Relaxed surfaces of ScZr5N6 (C2/m)

Miller indices refer to the conventional cell with roughly a = 5.6 Å, b = 9.8 Å, c = 5.6 Å, beta = 109.4°. A slab's termination, or an adsorbate's site, needn't be the most stable one. Unless it was free, the lattice is the bulk crystal's, which may come from another functional.

A (111) slab (18 N, 3 Sc and 15 Zr atoms), relaxed in RPBE:
36
Lattice="5.6398 0 0 -1.8789 8.408 0 0 0 23.2605" pbc="T T F"
N -1.071 8.037 7.541
N 2.698 3.829 7.553
Zr 1.768 1.772 7.669
Zr 3.605 5.923 7.684
N 1.915 6.692 8.539
Zr 4.754 0.399 8.65
N 0.064 2.505 8.566
Sc 0.994 4.595 8.669
Zr 0.061 7.549 9.45
N 2.787 1.274 9.545
Zr 3.79 3.342 9.489
N -0.937 5.466 9.508
N 5.62 0.006 10.57
N 1.88 4.205 10.571
Zr 0.954 2.105 10.668
Zr 2.818 6.295 10.654
Sc 3.76 0.84 11.63
N 4.695 2.92 11.641
Zr 0.001 5.044 11.63
N 0.946 7.169 11.619
Zr 2.823 3.794 12.607
Zr -0.953 7.984 12.592
N 1.9 1.674 12.691
N 3.761 5.884 12.689
N 4.733 0.407 13.716
Zr -0.06 2.54 13.811
N 0.938 4.623 13.753
Zr 1.851 6.746 13.772
Zr 2.766 1.282 14.611
Sc -0.993 5.494 14.591
N 3.726 3.397 14.722
N -0.063 7.584 14.695
Zr 2.035 4.166 15.576
Zr -1.767 8.317 15.592
N 1.072 2.051 15.72
N 2.943 6.26 15.707

A (111) slab with CO added as an adsorbate (1 C, 18 N, 1 O, 3 Sc and 15 Zr atoms), relaxed in RPBE with the first 20 atoms held:
38
Lattice="5.6398 0 0 -1.8789 8.408 0 0 0 23.2605" pbc="T T F"
N 2.698 3.829 6.303
N -1.071 8.037 6.291
Zr 1.768 1.772 6.419
Zr 3.605 5.923 6.434
N 0.064 2.505 7.316
N 1.915 6.692 7.289
Zr 4.754 0.399 7.4
Sc 0.994 4.595 7.419
Zr 3.79 3.342 8.239
Zr 0.061 7.549 8.2
N 2.787 1.274 8.295
N -0.937 5.466 8.258
N 5.62 0.006 9.32
N 1.88 4.205 9.321
Zr 0.954 2.105 9.418
Zr 2.818 6.295 9.404
Sc 3.76 0.84 10.38
N 4.695 2.92 10.391
Zr 0.001 5.044 10.38
N 0.946 7.169 10.369
N 1.903 1.675 11.431
Zr 2.813 3.753 11.354
N 3.774 5.884 11.44
Zr -0.929 8.017 11.392
N 4.737 0.41 12.462
N 0.962 4.609 12.528
Zr -0.013 2.5 12.569
Zr 1.884 6.755 12.563
Sc -0.967 5.52 13.348
N 3.733 3.4 13.432
N -0.048 7.54 13.408
Zr 2.887 1.176 13.6
Zr 2.067 4.133 14.335
N 1.054 2.147 14.371
N 2.956 6.168 14.391
Zr -1.836 8.369 14.502
C 3.771 0.731 15.537
O 4.592 0.361 16.4

A (111) slab with CO added as an adsorbate (1 C, 18 N, 1 O, 3 Sc and 15 Zr atoms), relaxed in RPBE with the first 20 atoms held:
38
Lattice="5.6398 0 0 -1.8789 8.408 0 0 0 23.2605" pbc="T T F"
N 2.698 3.829 6.303
N -1.071 8.037 6.291
Zr 1.768 1.772 6.419
Zr 3.605 5.923 6.434
N 0.064 2.505 7.316
N 1.915 6.692 7.289
Zr 4.754 0.399 7.4
Sc 0.994 4.595 7.419
Zr 3.79 3.342 8.239
Zr 0.061 7.549 8.2
N 2.787 1.274 8.295
N -0.937 5.466 8.258
N 5.62 0.006 9.32
N 1.88 4.205 9.321
Zr 0.954 2.105 9.418
Zr 2.818 6.295 9.404
Sc 3.76 0.84 10.38
N 4.695 2.92 10.391
Zr 0.001 5.044 10.38
N 0.946 7.169 10.369
Zr 2.82 3.766 11.351
N 3.765 5.89 11.44
Zr -0.949 8.008 11.377
N 1.91 1.672 11.464
N 4.717 0.425 12.443
Zr -0.046 2.536 12.544
N 0.951 4.615 12.518
Zr 1.852 6.758 12.551
N 3.723 3.396 13.443
Sc -0.987 5.548 13.358
N -0.032 7.556 13.406
Zr 2.794 1.181 13.501
Zr 2.048 4.15 14.323
N 1.046 2.132 14.389
N 2.922 6.182 14.392
Zr -1.856 8.397 14.437
C 3.893 0.295 15.717
O 2.852 0.292 16.309

A (131) slab (30 N, 5 Sc and 25 Zr atoms), relaxed in r2SCAN:
60
Lattice="7.2256 0 0 -2.892 8.6736 0 0 0 24.1738" pbc="T T F"
N 7.212 0.003 7.445
N 4.334 1.454 7.478
N 1.436 2.892 7.486
N 5.776 4.327 7.494
N 2.898 5.772 7.466
N 0.005 7.225 7.512
Zr 2.166 0.729 7.629
Zr 6.483 2.16 7.613
Sc 3.614 3.619 7.579
Zr 0.743 5.058 7.634
Zr 5.036 6.5 7.631
Zr 2.174 7.946 7.627
Zr 0.012 0.01 9.797
N 2.179 0.689 9.79
Zr 4.319 1.454 9.805
N -0.722 2.171 9.802
Zr 1.452 2.898 9.809
N 3.615 3.617 9.786
Zr 5.779 4.33 9.805
N 0.699 5.087 9.796
Zr 2.877 5.763 9.8
N -2.146 6.51 9.796
Sc 0.003 7.224 9.818
N 2.146 7.941 9.786
Zr 2.156 0.727 12.042
N 7.213 0.027 12.088
N 4.358 1.459 12.09
Sc -0.723 2.168 12.087
N 1.422 2.877 12.084
Zr 3.624 3.61 12.132
N -1.433 4.31 12.085
Zr 0.735 5.056 12.067
N 2.9 5.781 12.12
Zr -2.169 6.505 12.087
N -0.012 7.23 12.053
Zr 2.153 7.954 12.107
Zr 0.001 0.007 14.369
N 2.166 0.72 14.388
Zr 4.328 1.439 14.364
N 6.502 2.166 14.371
Zr 1.461 2.882 14.369
N 3.601 3.647 14.384
Zr 5.768 4.326 14.376
N 0.742 5.069 14.387
Sc 2.885 5.786 14.356
N 5.034 6.5 14.378
Zr 0.011 7.247 14.374
N 2.189 7.924 14.378
Zr 3.614 3.607 16.545
Zr 0.714 5.064 16.547
Zr -2.148 6.51 16.542
Zr 2.145 7.952 16.54
Sc 2.166 0.718 16.594
Zr -0.703 2.176 16.561
N 0.004 0.01 16.679
N 4.344 1.445 16.688
N 1.446 2.883 16.696
N -1.432 4.333 16.729
N 2.883 5.785 16.662
N -0.01 7.238 16.708

A (10-1) slab (30 N, 5 Sc and 25 Zr atoms), relaxed in r2SCAN:
60
Lattice="6.4625 0 0 0 9.6941 0 0 0 24.2053" pbc="T T F"
N 0.001 0 7.533
N 3.233 0 7.452
N 0.005 3.233 7.505
N 3.23 3.234 7.508
N 0.005 6.461 7.505
N 3.23 6.46 7.508
Zr 1.621 4.847 7.635
Sc 4.844 4.847 7.601
Zr 1.623 1.602 7.652
Zr 4.842 1.612 7.651
Zr 1.623 8.092 7.652
Zr 4.842 8.082 7.651
Zr 3.235 0 9.817
Sc 6.461 0 9.843
N 1.599 1.603 9.805
N 4.866 1.6 9.814
Zr 6.46 3.242 9.828
Zr 3.235 3.263 9.831
N 1.609 4.847 9.827
N 4.854 4.847 9.782
Zr 3.235 6.431 9.831
Zr 6.46 6.452 9.828
N 1.599 8.091 9.805
N 4.866 8.094 9.814
N 0.005 0 12.069
N 3.227 0 12.136
Zr 1.616 1.608 12.103
Zr 4.847 1.598 12.103
N 0.009 3.249 12.104
N 3.222 3.249 12.102
Sc 1.616 4.847 12.103
Zr 4.847 4.847 12.103
N 0.009 6.445 12.104
N 3.222 6.445 12.102
Zr 1.616 8.086 12.103
Zr 4.847 8.096 12.103
Sc 3.233 0 14.362
Zr 6.459 0 14.388
N 1.633 1.603 14.4
N 4.828 1.6 14.392
Zr 3.234 3.242 14.378
Zr 6.459 3.263 14.374
N 1.622 4.847 14.379
N 4.84 4.847 14.423
Zr 6.459 6.431 14.374
Zr 3.234 6.452 14.378
N 1.633 8.091 14.4
N 4.828 8.094 14.392
Zr 1.609 1.602 16.554
Zr 4.852 1.612 16.554
Zr 1.61 4.847 16.57
Sc 4.85 4.847 16.604
Zr 1.609 8.092 16.554
Zr 4.852 8.082 16.554
N 3.231 0 16.672
N 0.002 3.234 16.697
N 3.226 3.233 16.7
N 0.002 6.46 16.697
N 3.226 6.461 16.7
N 6.461 0 16.753
